Relaxed structures: P41212 TeO2(100) on Fm-3m BaO(100)

3 cells of TeO2(100) on 7 of BaO(100), with [011] along [01-3]; the film is strained by +1.4% and −3.6% in the plane and +1.6% along its normal. The learned potential PET-MAD placed the film on the substrate, for up to three pairs of terminations. DFT then relaxed up to 6 Å on each side of the interface, with the rest of the substrate held and the rest of the film rigid, and the same atoms of each slab alone.

The strained slab of P41212 TeO2(100) alone (96 O and 48 Te atoms), relaxed in r2SCAN+rVV10:
144
Lattice="3.9007 7.8013 0 -11.702 3.9007 0 0 0 32" pbc="T T F"
Te -2.408 1.661 6.554
Te -5.008 5.562 6.554
Te -7.608 9.463 6.554
O -4.146 2.282 6.761
O -6.746 6.182 6.761
O 2.356 6.182 6.761
O -1.4 3.081 7.184
O -4 6.982 7.184
O -6.6 10.883 7.184
O -6.833 2.435 7.512
O -9.433 6.335 7.512
O -0.331 6.335 7.512
O -4.829 4.52 8.141
O -7.43 8.42 8.14
O 1.671 8.42 8.141
Te -5.356 2.632 8.541
Te -7.957 6.532 8.541
Te 1.145 6.532 8.541
Te -10.848 4.575 8.767
Te -1.746 4.574 8.767
Te -4.346 8.475 8.767
O -9.071 4.266 9.335
O 0.03 4.266 9.335
O -2.57 8.166 9.334
O -2.632 3.212 9.756
O -5.231 7.113 9.756
O -7.832 11.014 9.756
O -6.479 3.743 9.954
O -9.079 7.644 9.954
O 0.022 7.644 9.953
O 0.552 1.798 10.503
O -2.047 5.699 10.503
O -4.648 9.599 10.503
Te -8.003 3.525 11.037
Te 1.099 3.526 11.037
Te -1.501 7.427 11.037
Te -2.284 1.755 11.219
Te -4.885 5.656 11.219
Te -7.485 9.557 11.219
O -4.097 2.059 11.73
O -6.697 5.96 11.73
O 2.405 5.96 11.73
O -1.346 3.009 12.273
O -3.947 6.91 12.273
O -6.547 10.81 12.273
O -6.725 2.508 12.373
O -9.326 6.409 12.373
O -0.224 6.409 12.373
O -4.674 4.47 12.978
O -7.274 8.37 12.978
O 1.827 8.37 12.978
Te -5.173 2.7 13.427
Te -7.774 6.601 13.427
Te 1.328 6.601 13.427
Te -10.933 4.549 13.687
Te -1.831 4.549 13.687
Te -4.432 8.45 13.687
O -9.112 4.222 14.185
O -0.011 4.222 14.185
O -2.611 8.123 14.185
O -2.76 3.263 14.694
O -5.36 7.163 14.694
O -7.961 11.064 14.694
O -6.484 3.769 14.796
O -9.084 7.669 14.796
O 0.018 7.669 14.796
O 0.553 1.81 15.397
O -2.048 5.711 15.397
O -4.648 9.612 15.397
Te -8.03 3.571 15.854
Te 1.072 3.571 15.854
Te -1.529 7.472 15.854
Te -2.279 1.724 16.118
Te -4.879 5.625 16.118
Te -7.48 9.526 16.118
O -4.102 2.068 16.608
O -6.703 5.969 16.608
O 2.399 5.969 16.608
O -1.346 3.009 17.126
O -3.947 6.91 17.126
O -6.547 10.81 17.126
O -6.725 2.508 17.226
O -9.326 6.409 17.226
O -0.224 6.409 17.226
O -4.674 4.47 17.831
O -7.274 8.37 17.831
O 1.827 8.37 17.831
Te -5.173 2.7 18.28
Te -7.774 6.601 18.28
Te 1.328 6.601 18.28
Te -10.933 4.549 18.54
Te -1.831 4.549 18.54
Te -4.432 8.45 18.54
O -9.112 4.222 19.038
O -0.011 4.222 19.038
O -2.611 8.123 19.038
O -2.76 3.263 19.548
O -5.36 7.163 19.548
O -7.961 11.064 19.548
O -6.484 3.769 19.65
O -9.084 7.669 19.65
O 0.018 7.669 19.65
O 0.552 1.783 20.294
O -2.049 5.683 20.294
O -4.649 9.584 20.294
Te -7.979 3.528 20.777
Te 1.123 3.528 20.777
Te -1.478 7.429 20.777
Te -2.297 1.756 20.951
Te -4.898 5.656 20.951
Te -7.498 9.557 20.951
O -4.098 2.013 21.534
O -6.698 5.913 21.534
O 2.404 5.913 21.534
O -1.43 3.119 21.923
O -4.03 7.02 21.923
O -6.631 10.92 21.923
O -6.674 2.576 22.14
O -9.274 6.476 22.14
O -0.172 6.476 22.14
O -4.562 4.508 22.688
O -7.162 8.408 22.688
O 1.939 8.408 22.688
Te -5.097 2.775 23.214
Te -7.698 6.676 23.214
Te 1.404 6.676 23.214
Te -11.018 4.38 23.506
Te -1.916 4.38 23.506
Te -4.516 8.281 23.506
O -9.112 3.838 23.891
O -0.011 3.838 23.891
O -2.611 7.739 23.891
O -2.876 3.108 24.388
O -5.477 7.009 24.388
O -8.077 10.909 24.388
O -6.403 3.82 24.701
O -9.003 7.721 24.701
O 0.098 7.721 24.701
O -10.729 5.51 25.38
O -1.627 5.51 25.38
O -4.228 9.411 25.38
Te -8.066 3.479 25.465
Te 1.035 3.48 25.465
Te -1.565 7.38 25.465
